Relaxed structures from a DFT study of Ta on Al's site at the 1/2⟨110⟩ edge dislocation in Al (Fm-3m)

They can include metastable forms and reference structures, such as a clean host or a free molecule. Learned potentials proposed many of the starting structures, and made any amorphous part.

The defect in the dipole's cell (Al743Ta), relaxed in PBEsol with the first 502 atoms held:
744
Lattice="44.2214 0 0 0.0733 27.8419 2.4589 0 0 9.8355" pbc="T T T"
Al 5.705 1.381 0.748
Al 17.616 1.38 0.744
Al 8.663 1.494 0.717
Al 11.652 1.538 0.703
Al 14.649 1.497 0.713
Al 41.128 0.952 0.814
Al 23.516 1.069 0.798
Al 44.054 1.094 0.795
Al 2.763 1.239 0.775
Al 20.571 1.227 0.774
Al 29.549 7.71 0.784
Al 32.38 7.662 0.786
Al 35.214 7.672 0.785
Al 38.047 7.735 0.78
Al 26.724 7.805 0.781
Al 40.875 7.838 0.775
Al 23.913 7.932 0.781
Al 43.688 7.966 0.775
Al 2.254 8.104 0.787
Al 21.132 8.079 0.795
Al 18.395 8.247 0.841
Al 4.997 8.258 0.827
Al 7.69 8.405 0.917
Al 15.707 8.394 0.939
Al 10.361 8.413 1.019
Al 13.035 8.398 1.031
Al 7.086 3.719 1.524
Al 16.238 3.718 1.517
Al 10.112 3.793 1.476
Al 13.195 3.79 1.47
Al 33.798 3.027 1.644
Al 27.994 3.139 1.628
Al 30.898 3.052 1.641
Al 36.697 3.073 1.636
Al 39.597 3.172 1.621
Al 25.085 3.265 1.61
Al 42.499 3.298 1.605
Al 1.188 3.435 1.587
Al 22.164 3.411 1.589
Al 4.118 3.578 1.564
Al 19.221 3.568 1.561
Al 39.405 10.11 1.591
Al 25.406 10.202 1.598
Al 42.198 10.234 1.595
Al 0.751 10.38 1.605
Al 22.637 10.352 1.61
Al 3.505 10.539 1.625
Al 19.889 10.521 1.634
Al 0.529 17.454 1.637
Al 3.306 17.599 1.646
Al 20.097 17.596 1.641
Al 6.101 17.719 1.649
Al 17.312 17.719 1.646
Al 8.904 17.8 1.65
Al 11.71 17.828 1.65
Al 14.514 17.8 1.649
Al 6.241 10.697 1.658
Al 17.155 10.689 1.668
Al 8.977 10.79 1.696
Al 11.7 10.8 1.716
Al 14.421 10.78 1.704
Al 11.655 6.036 2.095
Al 8.524 6.027 2.199
Al 14.783 6.018 2.173
Al 5.454 5.922 2.335
Al 17.883 5.912 2.322
Al 32.364 5.342 2.441
Al 29.497 5.393 2.436
Al 35.23 5.352 2.439
Al 38.097 5.42 2.431
Al 26.625 5.492 2.425
Al 40.967 5.527 2.42
Al 23.745 5.62 2.411
Al 43.842 5.652 2.407
Al 2.512 5.784 2.388
Al 20.845 5.761 2.386
Al 43.51 12.657 2.426
Al 2.047 12.819 2.445
Al 21.346 12.799 2.448
Al 1.468 26.739 2.443
Al 22.008 26.727 2.445
Al 4.394 26.88 2.424
Al 19.069 26.879 2.423
Al 7.321 27.003 2.404
Al 16.133 27.007 2.401
Al 4.802 12.976 2.467
Al 18.598 12.964 2.473
Al 7.563 13.094 2.491
Al 10.326 13.146 2.512
Al 13.083 13.143 2.515
Al 15.841 13.085 2.497
Al 1.818 19.867 2.466
Al 4.633 19.992 2.464
Al 18.784 19.995 2.46
Al 7.463 20.091 2.46
Al 10.297 20.148 2.455
Al 13.13 20.15 2.454
Al 15.961 20.096 2.456
Al 42.76 26.595 2.463
Al 22.045 1.147 3.245
Al 1.297 1.166 3.244
Al 4.233 1.311 3.221
Al 19.095 1.305 3.219
Al 7.181 1.444 3.191
Al 16.135 1.446 3.186
Al 10.153 1.526 3.166
Al 13.155 1.528 3.164
Al 30.964 7.679 3.245
Al 33.797 7.66 3.245
Al 36.631 7.697 3.241
Al 28.135 7.753 3.241
Al 39.463 7.782 3.236
Al 25.316 7.866 3.239
Al 42.284 7.9 3.233
Al 0.865 8.034 3.237
Al 22.517 8.003 3.244
Al 39.665 0.886 3.283
Al 24.986 0.992 3.268
Al 42.591 1.023 3.263
Al 3.632 8.179 3.261
Al 19.757 8.16 3.271
Al 6.349 8.34 3.325
Al 17.047 8.333 3.343
Al 0.611 15.098 3.266
Al 20.027 15.244 3.281
Al 3.373 15.255 3.282
Al 6.145 15.385 3.292
Al 17.263 15.379 3.293
Al 8.927 15.467 3.3
Al 11.709 15.494 3.305
Al 14.488 15.464 3.302
Al 0.233 22.114 3.297
Al 3.112 22.243 3.283
Al 20.329 22.245 3.282
Al 5.983 22.359 3.272
Al 8.851 22.444 3.263
Al 14.583 22.448 3.261
Al 17.453 22.364 3.269
Al 11.717 22.477 3.258
Al 9.027 8.428 3.433
Al 11.697 8.394 3.499
Al 14.37 8.41 3.452
Al 11.652 3.796 3.923
Al 2.65 3.506 4.036
Al 20.697 3.488 4.035
Al 17.735 3.647 4
Al 5.596 3.651 4.005
Al 8.59 3.769 3.958
Al 14.726 3.768 3.95
Al 35.247 3.042 4.1
Al 29.447 3.089 4.094
Al 38.147 3.118 4.088
Al 26.541 3.199 4.078
Al 41.047 3.233 4.072
Al 23.627 3.337 4.059
Al 43.952 3.366 4.055
Al 40.803 10.168 4.051
Al 24.019 10.274 4.062
Al 43.587 10.305 4.057
Al 21.261 10.434 4.079
Al 2.13 10.458 4.072
Al 4.874 10.62 4.099
Al 18.521 10.609 4.109
Al 15.787 10.747 4.146
Al 7.609 10.757 4.136
Al 1.915 17.529 4.102
Al 4.702 17.663 4.107
Al 18.706 17.662 4.103
Al 7.502 17.765 4.108
Al 10.307 17.821 4.109
Al 13.113 17.821 4.108
Al 15.914 17.766 4.107
Al 42.873 24.327 4.119
Al 1.567 24.467 4.101
Al 21.895 24.46 4.102
Al 4.472 24.598 4.084
Al 18.979 24.6 4.082
Al 7.372 24.71 4.068
Al 16.072 24.715 4.065
Al 10.271 24.779 4.057
Al 13.17 24.782 4.056
Al 10.341 10.801 4.169
Al 13.059 10.794 4.173
Al 10.096 6.039 4.586
Al 13.213 6.032 4.57
Al 6.968 5.985 4.738
Al 16.353 5.978 4.715
Al 19.376 5.836 4.822
Al 3.973 5.853 4.828
Al 11.724 27.094 4.846
Al 33.797 5.339 4.899
Al 28.062 5.438 4.89
Al 30.931 5.361 4.898
Al 36.663 5.38 4.894
Al 39.532 5.47 4.885
Al 25.187 5.554 4.878
Al 42.403 5.588 4.873
Al 1.063 5.718 4.858
Al 22.299 5.689 4.859
Al 42.129 12.58 4.878
Al 0.669 12.738 4.894
Al 22.72 12.714 4.894
Al 3.424 12.899 4.914
Al 19.973 12.884 4.919
Al 6.181 13.042 4.938
Al 17.221 13.032 4.944
Al 0.419 19.799 4.922
Al 3.223 19.931 4.925
Al 20.191 19.933 4.919
Al 6.047 20.046 4.921
Al 17.374 20.05 4.917
Al 8.88 20.126 4.916
Al 14.546 20.129 4.914
Al 11.713 20.156 4.913
Al 23.481 26.648 4.915
Al 44.226 26.667 4.911
Al 2.931 26.811 4.892
Al 20.538 26.804 4.893
Al 5.857 26.946 4.872
Al 17.601 26.947 4.871
Al 8.787 27.05 4.854
Al 14.664 27.054 4.852
Al 8.945 13.128 4.961
Al 14.462 13.121 4.967
Al 11.705 13.151 4.976
Al 8.663 1.494 5.635
Al 11.652 1.538 5.621
Al 14.649 1.497 5.631
Al 41.128 0.952 5.732
Al 23.516 1.069 5.716
Al 44.054 1.094 5.713
Al 2.763 1.239 5.692
Al 20.571 1.227 5.692
Al 5.705 1.381 5.666
Al 17.616 1.38 5.662
Al 29.549 7.71 5.702
Al 32.38 7.662 5.704
Al 35.214 7.672 5.702
Al 38.047 7.735 5.698
Al 26.724 7.805 5.698
Al 40.875 7.838 5.693
Al 23.913 7.932 5.698
Al 43.688 7.966 5.693
Al 2.254 8.104 5.704
Al 21.132 8.079 5.712
Al 4.997 8.258 5.745
Al 43.454 15.017 5.716
Al 1.99 15.178 5.734
Al 21.405 15.164 5.73
Al 4.758 15.325 5.746
Al 18.647 15.317 5.747
Al 1.674 22.179 5.749
Al 4.548 22.304 5.736
Al 18.89 22.308 5.734
Al 7.418 22.407 5.726
Al 16.018 22.412 5.723
Al 10.284 22.468 5.719
Al 13.15 22.47 5.718
Al 18.395 8.247 5.759
Al 7.69 8.405 5.835
Al 7.536 15.433 5.756
Al 15.876 15.428 5.757
Al 10.318 15.488 5.762
Al 13.099 15.486 5.763
Al 10.361 8.413 5.937
Al 13.035 8.397 5.948
Al 15.707 8.394 5.856
Al 7.086 3.719 6.442
Al 16.238 3.718 6.435
Al 10.112 3.792 6.393
Al 13.195 3.789 6.388
Al 27.994 3.139 6.546
Al 39.597 3.172 6.539
Al 25.085 3.265 6.528
Al 42.499 3.298 6.522
Al 1.188 3.435 6.505
Al 22.164 3.411 6.507
Al 4.118 3.578 6.481
Al 19.221 3.568 6.479
Al 39.405 10.11 6.509
Al 25.406 10.202 6.516
Al 42.198 10.234 6.512
Al 0.751 10.38 6.522
Al 22.637 10.352 6.528
Al 3.505 10.539 6.543
Al 20.435 24.532 6.55
Al 5.922 24.658 6.534
Al 17.525 24.662 6.532
Al 8.822 24.752 6.52
Al 11.72 24.79 6.514
Al 14.621 24.756 6.518
Al 33.798 3.027 6.561
Al 30.898 3.052 6.558
Al 36.697 3.073 6.554
Al 19.889 10.521 6.552
Al 6.241 10.697 6.576
Al 17.155 10.689 6.586
Al 8.977 10.79 6.614
Al 11.7 10.8 6.634
Al 14.421 10.78 6.622
Al 0.529 17.454 6.555
Al 3.306 17.599 6.564
Al 20.097 17.596 6.559
Al 6.101 17.719 6.567
Al 17.312 17.719 6.564
Al 8.904 17.8 6.567
Al 11.71 17.828 6.567
Al 14.514 17.8 6.566
Al 0.112 24.398 6.568
Al 3.02 24.534 6.551
Al 11.655 6.036 7.013
Al 8.525 6.027 7.116
Al 14.782 6.018 7.09
Al 17.883 5.912 7.24
Al 38.097 5.42 7.349
Al 26.625 5.492 7.343
Al 40.967 5.527 7.338
Al 23.745 5.62 7.328
Al 43.842 5.652 7.325
Al 2.512 5.784 7.306
Al 20.845 5.761 7.304
Al 5.454 5.922 7.253
Al 43.51 12.657 7.344
Al 4.394 26.88 7.342
Al 19.069 26.879 7.341
Al 7.321 27.003 7.321
Al 16.133 27.007 7.319
Al 10.255 27.081 7.307
Al 13.195 27.084 7.307
Al 32.364 5.342 7.358
Al 29.497 5.393 7.354
Al 35.23 5.352 7.356
Al 2.047 12.819 7.362
Al 21.346 12.799 7.365
Al 4.802 12.976 7.385
Al 18.598 12.964 7.391
Al 7.563 13.094 7.408
Al 10.326 13.146 7.43
Al 13.083 13.143 7.433
Al 15.841 13.085 7.415
Al 1.818 19.867 7.383
Al 4.633 19.992 7.382
Al 18.784 19.995 7.377
Al 7.463 20.091 7.377
Al 10.297 20.148 7.373
Al 13.13 20.15 7.372
Al 15.961 20.096 7.374
Al 42.76 26.595 7.38
Al 1.468 26.739 7.361
Al 22.008 26.727 7.363
Al 4.233 1.311 8.139
Al 19.095 1.305 8.136
Al 7.181 1.444 8.108
Al 16.135 1.446 8.104
Al 10.153 1.526 8.083
Al 13.154 1.528 8.081
Al 39.665 0.886 8.2
Al 24.986 0.992 8.185
Al 42.591 1.023 8.18
Al 22.045 1.147 8.163
Al 1.297 1.166 8.161
Al 30.964 7.68 8.162
Al 33.797 7.66 8.162
Al 36.631 7.697 8.159
Al 28.135 7.753 8.158
Al 39.463 7.782 8.153
Al 25.316 7.866 8.156
Al 42.284 7.9 8.15
Al 0.865 8.034 8.155
Al 22.518 8.003 8.161
Al 3.632 8.179 8.178
Al 19.757 8.159 8.188
Al 6.349 8.34 8.242
Al 0.611 15.098 8.184
Al 20.027 15.244 8.198
Al 3.373 15.255 8.199
Al 6.145 15.385 8.21
Al 17.263 15.379 8.211
Al 8.927 15.467 8.218
Al 11.709 15.494 8.223
Al 14.488 15.464 8.22
Al 0.233 22.114 8.215
Al 3.112 22.243 8.201
Al 20.329 22.245 8.2
Al 5.983 22.359 8.19
Al 8.851 22.444 8.18
Al 14.583 22.448 8.178
Al 17.453 22.364 8.187
Al 11.717 22.477 8.176
Al 17.047 8.334 8.26
Al 9.026 8.428 8.35
Al 11.697 8.394 8.416
Al 14.37 8.41 8.369
Al 11.652 3.796 8.841
Al 17.735 3.647 8.917
Al 5.597 3.651 8.922
Al 8.59 3.769 8.875
Al 14.726 3.768 8.867
Al 35.247 3.042 9.017
Al 29.447 3.089 9.011
Al 38.147 3.118 9.005
Al 26.541 3.199 8.996
Al 41.047 3.233 8.989
Al 23.627 3.337 8.976
Al 43.952 3.366 8.972
Al 2.649 3.506 8.953
Al 20.697 3.488 8.953
Al 40.803 10.168 8.969
Al 24.019 10.274 8.979
Al 43.587 10.305 8.975
Al 21.261 10.434 8.996
Al 2.13 10.458 8.99
Al 4.874 10.62 9.017
Al 18.522 10.609 9.026
Al 1.915 17.529 9.019
Al 4.702 17.663 9.024
Al 18.706 17.662 9.021
Al 7.502 17.765 9.025
Al 10.307 17.821 9.026
Al 13.113 17.821 9.025
Al 15.914 17.766 9.024
Al 42.874 24.327 9.037
Al 1.567 24.467 9.018
Al 21.895 24.46 9.019
Al 4.472 24.598 9.001
Al 18.979 24.6 8.999
Al 7.372 24.71 8.985
Al 16.072 24.715 8.983
Al 10.271 24.779 8.975
Al 13.17 24.782 8.974
Al 15.787 10.747 9.063
Al 7.609 10.757 9.053
Al 10.341 10.801 9.086
Al 13.059 10.794 9.09
Al 10.095 6.039 9.503
Al 13.213 6.032 9.488
Al 16.352 5.978 9.631
Al 19.376 5.836 9.739
Al 3.973 5.853 9.745
Al 6.968 5.985 9.654
Al 33.797 5.339 9.816
Al 28.062 5.438 9.807
Al 30.931 5.361 9.815
Al 36.663 5.38 9.811
Al 39.532 5.47 9.802
Al 25.187 5.554 9.795
Al 42.403 5.588 9.79
Al 1.063 5.718 9.775
Al 22.299 5.689 9.777
Al 42.129 12.58 9.795
Al 0.669 12.738 9.811
Al 22.72 12.714 9.812
Al 3.424 12.899 9.832
Al 19.973 12.884 9.837
Al 0.419 19.799 9.839
Al 3.223 19.932 9.842
Al 20.191 19.933 9.836
Al 6.047 20.046 9.838
Al 17.374 20.05 9.834
Al 8.88 20.126 9.833
Al 14.546 20.129 9.831
Al 11.713 20.156 9.83
Al 23.481 26.648 9.833
Al 44.226 26.667 9.828
Al 2.931 26.811 9.81
Al 20.538 26.804 9.81
Al 5.857 26.946 9.79
Al 17.601 26.948 9.788
Al 8.787 27.05 9.771
Al 11.724 27.094 9.764
Al 14.664 27.054 9.77
Al 6.181 13.042 9.855
Al 17.221 13.032 9.861
Al 8.945 13.128 9.878
Al 14.462 13.122 9.884
Al 11.705 13.151 9.893
Al 43.454 15.017 10.633
Al 21.405 15.164 10.648
Al 7.418 22.407 10.643
Al 16.018 22.412 10.64
Al 10.284 22.468 10.636
Al 13.15 22.47 10.635
Al 1.99 15.178 10.651
Al 4.758 15.325 10.664
Al 18.647 15.317 10.664
Al 7.536 15.433 10.673
Al 15.876 15.428 10.674
Al 10.318 15.488 10.68
Al 13.099 15.486 10.681
Al 1.674 22.179 10.666
Al 4.548 22.304 10.654
Al 18.89 22.308 10.651
Al 17.525 24.662 11.449
Al 8.822 24.751 11.437
Al 11.72 24.79 11.431
Al 14.621 24.756 11.435
Al 0.112 24.398 11.485
Al 3.02 24.534 11.468
Al 20.435 24.532 11.468
Al 5.922 24.658 11.452
Al 10.255 27.081 12.225
Al 13.195 27.084 12.224
Al 29.393 0.796 0.844
Al 38.203 0.826 0.835
Al 26.458 0.915 0.821
Al 32.33 0.718 0.854
Al 35.272 0.746 0.853
Al 36.512 17.028 1.547
Al 30.997 10.011 1.59
Al 33.793 9.99 1.589
Al 36.599 10.029 1.588
Al 28.198 10.088 1.59
Al 28.341 17.098 1.561
Al 39.252 17.138 1.589
Al 25.607 17.27 1.6
Al 41.996 17.296 1.618
Al 22.859 17.441 1.627
Al 35.142 19.399 2.246
Ta 32.441 19.504 2.183
Al 29.746 19.408 2.285
Al 37.802 19.422 2.346
Al 35.177 12.341 2.391
Al 29.636 12.385 2.394
Al 32.406 12.366 2.384
Al 37.965 12.393 2.4
Al 26.858 12.478 2.405
Al 40.745 12.508 2.411
Al 24.096 12.628 2.423
Al 27.083 19.535 2.388
Al 40.504 19.578 2.425
Al 24.357 19.715 2.442
Al 43.25 19.729 2.456
Al 21.589 19.866 2.458
Al 30.873 26.3 2.538
Al 33.9 26.278 2.549
Al 36.869 26.334 2.521
Al 27.919 26.409 2.5
Al 39.822 26.451 2.489
Al 24.958 26.566 2.468
Al 31.044 14.743 3.176
Al 33.789 14.721 3.17
Al 36.559 14.69 3.196
Al 28.274 14.76 3.205
Al 39.321 14.785 3.22
Al 25.523 14.901 3.231
Al 42.077 14.936 3.245
Al 33.799 0.724 3.313
Al 27.925 0.849 3.294
Al 30.863 0.751 3.309
Al 36.74 0.778 3.307
Al 22.778 15.079 3.258
Al 26.155 21.956 3.35
Al 41.556 21.979 3.326
Al 23.216 22.109 3.304
Al 38.582 21.845 3.403
Al 29.127 21.832 3.483
Al 35.554 21.791 3.576
Al 32.375 21.807 3.672
Al 32.433 17.125 3.908
Al 29.594 10.039 4.048
Al 32.394 9.992 4.045
Al 35.199 9.999 4.047
Al 38.004 10.061 4.047
Al 29.682 17.045 3.997
Al 35.175 17.007 3.984
Al 37.9 17.061 4.031
Al 26.957 17.167 4.045
Al 32.349 3.029 4.101
Al 26.799 10.136 4.052
Al 40.627 17.216 4.062
Al 24.23 17.357 4.074
Al 43.372 17.377 4.088
Al 21.478 17.522 4.094
Al 24.835 24.304 4.129
Al 30.804 24.022 4.223
Al 36.965 24.078 4.204
Al 27.798 24.158 4.174
Al 39.932 24.182 4.151
Al 33.932 24.013 4.251
Al 31.096 19.456 4.649
Al 33.802 19.465 4.626
Al 36.465 19.376 4.749
Al 31.018 12.345 4.841
Al 33.793 12.324 4.839
Al 28.428 19.444 4.798
Al 39.144 19.496 4.844
Al 28.242 12.42 4.859
Al 36.575 12.357 4.854
Al 39.358 12.444 4.865
Al 25.473 12.548 4.873
Al 25.732 19.63 4.875
Al 41.871 19.656 4.906
Al 22.979 19.794 4.915
Al 26.43 26.492 4.949
Al 41.295 26.523 4.935
Al 32.381 26.272 4.991
Al 35.393 26.306 5.003
Al 29.393 26.355 4.987
Al 38.354 26.394 4.971
Al 29.657 14.712 5.648
Al 32.416 14.667 5.62
Al 35.176 14.668 5.639
Al 26.455 0.916 5.739
Al 37.944 14.729 5.67
Al 26.895 14.822 5.679
Al 40.702 14.858 5.693
Al 24.149 14.991 5.706
Al 32.331 0.73 5.771
Al 35.272 0.742 5.769
Al 29.393 0.793 5.761
Al 38.204 0.825 5.755
Al 40.077 21.91 5.813
Al 24.685 22.034 5.778
Al 43.01 22.048 5.77
Al 21.773 22.179 5.753
Al 27.657 21.882 5.883
Al 30.757 21.803 6.018
Al 37.061 21.798 5.956
Al 33.941 21.79 6.068
Al 31.074 17.04 6.373
Al 33.79 17.023 6.368
Al 30.995 10.012 6.506
Al 33.795 9.991 6.505
Al 36.6 10.023 6.506
Al 28.196 10.082 6.509
Al 36.523 17.025 6.465
Al 28.334 17.098 6.481
Al 39.253 17.139 6.506
Al 25.606 17.27 6.521
Al 41.994 17.298 6.536
Al 22.861 17.442 6.545
Al 38.443 24.114 6.641
Al 26.321 24.222 6.611
Al 41.404 24.254 6.591
Al 23.364 24.384 6.572
Al 32.361 24.034 6.699
Al 35.439 24.03 6.696
Al 29.308 24.079 6.669
Al 32.448 19.415 7.11
Al 35.125 19.388 7.15
Al 29.77 19.405 7.193
Al 32.406 12.332 7.3
Al 35.183 12.33 7.309
Al 29.63 12.373 7.312
Al 37.966 12.393 7.318
Al 26.856 12.477 7.324
Al 40.745 12.508 7.331
Al 24.094 12.629 7.342
Al 37.793 19.424 7.26
Al 27.094 19.543 7.305
Al 40.496 19.578 7.343
Al 24.366 19.715 7.361
Al 43.249 19.728 7.375
Al 21.591 19.867 7.377
Al 27.914 26.41 7.431
Al 39.822 26.451 7.412
Al 24.957 26.566 7.391
Al 30.887 26.309 7.453
Al 33.887 26.282 7.458
Al 36.87 26.332 7.452
Al 31.037 14.679 8.089
Al 33.795 14.658 8.084
Al 36.555 14.693 8.112
Al 28.279 14.762 8.122
Al 39.32 14.79 8.14
Al 30.863 0.748 8.229
Al 33.8 0.722 8.233
Al 27.924 0.85 8.209
Al 36.739 0.777 8.221
Al 25.525 14.906 8.151
Al 42.076 14.938 8.162
Al 22.779 15.079 8.176
Al 41.551 21.98 8.242
Al 23.224 22.11 8.221
Al 38.57 21.838 8.336
Al 26.161 21.953 8.275
Al 29.29 21.798 8.451
Al 32.343 21.809 8.45
Al 35.406 21.753 8.51
Al 32.431 16.999 8.813
Al 29.717 17.049 8.902
Al 35.139 17.011 8.891
Al 37.879 17.069 8.947
Al 32.349 3.03 9.023
Al 29.595 10.044 8.967
Al 32.395 9.993 8.965
Al 35.197 10.004 8.966
Al 26.799 10.137 8.97
Al 38.003 10.061 8.966
Al 26.977 17.174 8.961
Al 40.617 17.219 8.984
Al 24.24 17.359 8.995
Al 43.37 17.376 9.005
Al 21.481 17.521 9.01
Al 24.835 24.304 9.047
Al 36.93 24.034 9.129
Al 27.823 24.119 9.097
Al 39.929 24.179 9.071
Al 30.851 24.038 9.161
Al 33.878 24.018 9.169
Al 31.109 19.397 9.592
Al 33.779 19.397 9.578
Al 28.426 19.444 9.702
Al 36.462 19.378 9.652
Al 33.789 12.333 9.764
Al 28.244 12.426 9.778
Al 31.022 12.355 9.766
Al 36.572 12.362 9.774
Al 39.356 12.447 9.783
Al 25.475 12.55 9.79
Al 39.139 19.496 9.773
Al 25.736 19.632 9.803
Al 41.87 19.654 9.818
Al 22.981 19.792 9.828
Al 29.401 26.346 9.898
Al 32.386 26.286 9.917
Al 35.377 26.292 9.913
Al 38.342 26.378 9.887
Al 26.44 26.48 9.864
Al 41.293 26.522 9.853
Al 29.662 14.722 10.57
Al 32.417 14.726 10.553
Al 35.17 14.677 10.562
Al 37.935 14.734 10.582
Al 26.904 14.827 10.593
Al 40.699 14.859 10.609
Al 24.152 14.993 10.62
Al 40.082 21.911 10.734
Al 24.682 22.036 10.699
Al 43.01 22.046 10.684
Al 21.772 22.178 10.667
Al 27.677 21.861 10.785
Al 37.004 21.777 10.875
Al 30.892 21.761 10.997
Al 33.861 21.765 11.004
Al 31.075 17.106 11.334
Al 33.785 17.092 11.329
Al 26.318 24.219 11.523
Al 41.409 24.256 11.51
Al 23.361 24.385 11.49
Al 29.327 24.047 11.571
Al 35.419 24.009 11.607
Al 32.371 24.059 11.636
Al 38.441 24.106 11.55
